Relaxed crystal structures

Rb3Cu8Se6 (C2/m), relaxed in r2SCAN:
{"group": "C2/m", "cell": {"a": 18.462, "b": 3.989, "c": 10.243, "beta": 106.77}, "sites": [["Rb", "2a", 0, 0, 0], ["Rb", "4i", 0.19, 0, 0.3025], ["Cu", "4i", 0.0184, 0, 0.6358], ["Cu", "4i", 0.1973, 0, 0.9101], ["Cu", "4i", 0.3948, 0, 0.2182], ["Cu", "4i", 0.4232, 0, 0.4681], ["Se", "4i", 0.1534, 0, 0.6496], ["Se", "4i", 0.3383, 0, 0.9797], ["Se", "4i", 0.4645, 0, 0.7085]]}

RbAu3Se2 (P-3m1), relaxed in PBEsol:
{"group": "P-3m1", "cell": {"a": 6.028, "c": 5.339}, "sites": [["Rb", "1a", 0, 0, 0], ["Au", "3f", 0.5, 0, 0.5], ["Se", "2d", "1/3", "2/3", 0.1755]]}

Rb2Y8Se9 (R-3m), relaxed in r2SCAN:
{"group": "R-3m", "cell": {"a": 4.122, "c": 106.422}, "sites": [["Se", "3a", 0, 0, 0], ["Y", "6c", 0, 0, 0.6824], ["Se", "6c", 0, 0, 0.3641], ["Y", "6c", 0, 0, 0.0458], ["Se", "6c", 0, 0, 0.7282], ["Y", "6c", 0, 0, 0.4105], ["Se", "6c", 0, 0, 0.0924], ["Y", "6c", 0, 0, 0.7746], ["Se", "6c", 0, 0, 0.4563], ["Rb", "6c", 0, 0, 0.1451]]}

RbLi6Se3 (R-3m), relaxed in r2SCAN:
{"group": "R-3m", "cell": {"a": 4.24, "c": 91.255}, "sites": [["Se", "6c", 0, 0, 0.6872], ["Se", "6c", 0, 0, 0.3932], ["Se", "6c", 0, 0, 0.098], ["Li", "6c", 0, 0, 0.3405], ["Li", "6c", 0, 0, 0.3659], ["Li", "6c", 0, 0, 0.7161], ["Li", "6c", 0, 0, 0.0693], ["Li", "6c", 0, 0, 0.4214], ["Li", "6c", 0, 0, 0.7721], ["Rb", "6c", 0, 0, 0.1426]]}

RbLi6Se3 (P-3m1), relaxed in r2SCAN:
{"group": "P-3m1", "cell": {"a": 4.28, "c": 29.743}, "sites": [["Se", "2d", "2/3", "1/3", 0.0578], ["Se", "2c", 0, 0, 0.1734], ["Se", "2d", "1/3", "2/3", 0.2902], ["Li", "2d", "1/3", "2/3", 0.0291], ["Li", "2c", 0, 0, 0.0865], ["Li", "2d", "2/3", "1/3", 0.1448], ["Li", "2d", "1/3", "2/3", 0.2025], ["Li", "2c", 0, 0, 0.26], ["Li", "2d", "2/3", "1/3", 0.3125], ["Rb", "2d", "1/3", "2/3", 0.4257]]}

Rb2Li11Se6 (R3m), relaxed in r2SCAN:
{"group": "R3m", "cell": {"a": 4.314, "c": 83.205}, "sites": [["Se", "3a", 0, 0, 0.6667], ["Se", "3a", 0, 0, 0.0418], ["Se", "3a", 0, 0, 0.4166], ["Se", "3a", 0, 0, 0.7913], ["Se", "3a", 0, 0, 0.166], ["Se", "3a", 0, 0, 0.5407], ["Li", "3a", 0, 0, 0.3278], ["Li", "3a", 0, 0, 0.0119], ["Li", "3a", 0, 0, 0.6993], ["Li", "3a", 0, 0, 0.3864], ["Li", "3a", 0, 0, 0.0743], ["Li", "3a", 0, 0, 0.7612], ["Li", "3a", 0, 0, 0.449], ["Li", "3a", 0, 0, 0.1359], ["Li", "3a", 0, 0, 0.8237], ["Li", "3a", 0, 0, 0.5106], ["Li", "3a", 0, 0, 0.1982], ["Rb", "3a", 0, 0, 0.8979], ["Rb", "3a", 0, 0, 0.6221]]}

Rb2Y9Se9 (I4/mmm), relaxed in r2SCAN:
{"group": "I4/mmm", "cell": {"a": 4.049, "c": 70.082}, "sites": [["Se", "2a", 0, 0, 0], ["Y", "2b", 0, 0, 0.5], ["Y", "4e", 0, 0, 0.0416], ["Se", "4e", 0, 0, 0.0837], ["Y", "4e", 0, 0, 0.1277], ["Se", "4e", 0, 0, 0.1696], ["Rb", "4e", 0, 0, 0.2183], ["Se", "4e", 0, 0, 0.4592], ["Y", "4e", 0, 0, 0.4188], ["Se", "4e", 0, 0, 0.3778], ["Y", "4e", 0, 0, 0.3378]]}

RbY4Se4 (I4/mmm), relaxed in r2SCAN:
{"group": "I4/mmm", "cell": {"a": 4.009, "c": 32.303}, "sites": [["Rb", "2a", 0, 0, 0], ["Se", "4e", 0, 0, 0.1048], ["Y", "4e", 0, 0, 0.1955], ["Se", "4e", 0, 0, 0.29], ["Y", "4e", 0, 0, 0.3783]]}
